Relaxed structures from a DFT study of these cases:
- solid C10H24Cl2N6Si (SMILES CN(C)C(=N[Si](Cl)(Cl)N=C(N(C)C)N(C)C)N(C)C); molecular crystal, 4 formula units per primitive cell, hypothetical packing copied from the Ge analogue
- gaseous C10H24Cl2N6Si (SMILES CN(C)C(=N[Si](Cl)(Cl)N=C(N(C)C)N(C)C)N(C)C); 4 formula units per primitive cell, hypothetical packing copied from the Ge analogue

They can include metastable forms, forms that only their symmetry keeps from distorting, and reference structures, such as a clean host or a free molecule. Many lattices were held, and may come from another functional.

The crystal (C10H24Cl2N6Si), relaxed in rev-vdW-DF2 with the lattice free:
{"group": "P2_1/c", "cell": {"a": 10.031, "b": 11.506, "c": 16.563, "beta": 119.77}, "sites": [["C", "4e", 0.0177, 0.0002, 0.2716], ["C", "4e", 0.0713, 0.7107, 0.6252], ["C", "4e", 0.1371, 0.5807, 0.1635], ["C", "4e", 0.1469, 0.0856, 0.4281], ["C", "4e", 0.2792, 0.7002, 0.1087], ["C", "4e", 0.349, 0.0471, 0.0573], ["C", "4e", 0.35, 0.0714, 0.204], ["C", "4e", 0.363, 0.6762, 0.3941], ["C", "4e", 0.4351, 0.2344, 0.1436], ["C", "4e", 0.4528, 0.6228, 0.9144], ["Cl", "4e", 0.0595, 0.2246, 0.6211], ["Cl", "4e", 0.3274, 0.189, 0.8442], ["H", "4e", 0.0041, 0.7252, 0.6602], ["H", "4e", 0.0069, 0.182, 0.947], ["H", "4e", 0.064, 0.5879, 0.7963], ["H", "4e", 0.0953, 0.0082, 0.7913], ["H", "4e", 0.0956, 0.0469, 0.2536], ["H", "4e", 0.1243, 0.1269, 0.4799], ["H", "4e", 0.1554, 0.6407, 0.6616], ["H", "4e", 0.2027, 0.0006, 0.4565], ["H", "4e", 0.2252, 0.057, 0.1736], ["H", "4e", 0.2269, 0.1404, 0.4173], ["H", "4e", 0.2308, 0.0128, 0.0289], ["H", "4e", 0.235, 0.7425, 0.0403], ["H", "4e", 0.2474, 0.7152, 0.3522], ["H", "4e", 0.3284, 0.6151, 0.1085], ["H", "4e", 0.3441, 0.5884, 0.8565], ["H", "4e", 0.3546, 0.0958, 0.0022], ["H", "4e", 0.3654, 0.5952, 0.3601], ["H", "4e", 0.3704, 0.7446, 0.6623], ["H", "4e", 0.3807, 0.6578, 0.4641], ["H", "4e", 0.389, 0.1294, 0.2641], ["H", "4e", 0.4114, 0.5121, 0.7283], ["H", "4e", 0.4283, 0.5277, 0.5782], ["H", "4e", 0.446, 0.6179, 0.9789], ["H", "4e", 0.4528, 0.0683, 0.5792], ["N", "4e", 0.0039, 0.0666, 0.3415], ["N", "4e", 0.1539, 0.684, 0.128], ["N", "4e", 0.2509, 0.5069, 0.2008], ["N", "4e", 0.3834, 0.1223, 0.1358], ["N", "4e", 0.4092, 0.1819, 0.6874], ["N", "4e", 0.4784, 0.7427, 0.8985], ["Si", "4e", 0.2709, 0.1371, 0.7078]]}

A free molecule (10 C, 2 Cl, 24 H, 6 N and 1 Si atoms), relaxed in rev-vdW-DF2:
43
pbc="F F F"
H 3.87 1.113 -1.777
H 3.806 2.177 -3.217
H 3.156 0.513 -3.3
H 0.056 2.434 -2.884
H 0.714 1.005 -3.73
H 1.383 2.633 -4.069
H 1.777 1 1.539
H 1.702 2.746 1.876
H 3.283 1.896 1.938
H 3.359 3.62 -1.313
H 4.508 3.025 -0.078
H 3.206 4.161 0.379
H -3.494 -2.778 2.488
H -3.108 -1.734 3.881
H -2.26 -3.294 3.676
H 0.073 -0.591 2.484
H -0.368 -1.513 3.963
H -1.258 -0.018 3.518
H -1.539 -3.938 1.223
H -1.859 -4.17 -0.518
H -3.189 -4.355 0.663
H -3.549 -0.932 -0.885
H -4.213 -2.592 -0.964
H -2.701 -2.184 -1.836
Cl -0.053 -1.14 -2.015
Cl -2.331 1.358 -1.917
N 0.383 1.513 -0.452
N -1.495 -0.241 0.59
C 1.559 1.825 -0.891
C -1.889 -1.395 1.021
N 1.954 1.851 -2.219
N 2.555 2.192 0.005
N -1.665 -1.748 2.346
N -2.554 -2.358 0.282
C 3.267 1.398 -2.647
C 0.971 1.98 -3.28
C 2.314 1.946 1.417
C 3.457 3.301 -0.27
C -2.681 -2.43 3.135
C -0.756 -0.92 3.12
C -2.276 -3.778 0.428
C -3.286 -1.995 -0.918
Si -0.831 0.417 -0.796

A free molecule (10 C, 2 Cl, 24 H, 6 N and 1 Si atoms), relaxed in rev-vdW-DF2:
43
pbc="F F F"
H 0.982 -4.387 2.289
H 1.223 -3.054 3.45
H 2.623 -4.03 2.904
H 2.364 -2.505 -0.54
H 1.273 -3.869 -0.17
H 2.995 -3.943 0.32
H -0.019 0.56 2.522
H 1.551 1.403 2.594
H 0.852 0.7 4.088
H 3.453 -0.006 3.526
H 3.433 -1.736 3.091
H 2.619 -1.181 4.584
H -2.385 3.698 -1.89
H -3.875 3.296 -0.996
H -3.884 3.309 -2.784
H -4.264 0.845 -0.473
H -3.653 -0.289 -1.703
H -4.848 0.971 -2.166
H 0.051 2.121 -4.158
H -0.609 3.664 -3.541
H -1.711 2.307 -3.937
H 0.722 1.691 -0.585
H 1.124 3.079 -1.649
H 1.419 1.401 -2.202
Cl -1.358 -2.706 -0.138
Cl 0.6 -1.395 -2.487
N 0.876 -0.672 0.566
N -1.4 0.253 -0.8
C 1.414 -1.337 1.541
C -1.6 1.26 -1.585
N 1.84 -2.651 1.483
N 1.623 -0.717 2.763
N -2.896 1.655 -1.89
N -0.611 2.035 -2.169
C 1.666 -3.574 2.593
C 2.126 -3.275 0.203
C 0.966 0.557 3.002
C 2.841 -0.927 3.533
C -3.276 3.061 -1.897
C -3.973 0.745 -1.536
C -0.732 2.565 -3.517
C 0.734 2.047 -1.623
Si -0.276 -0.97 -0.615
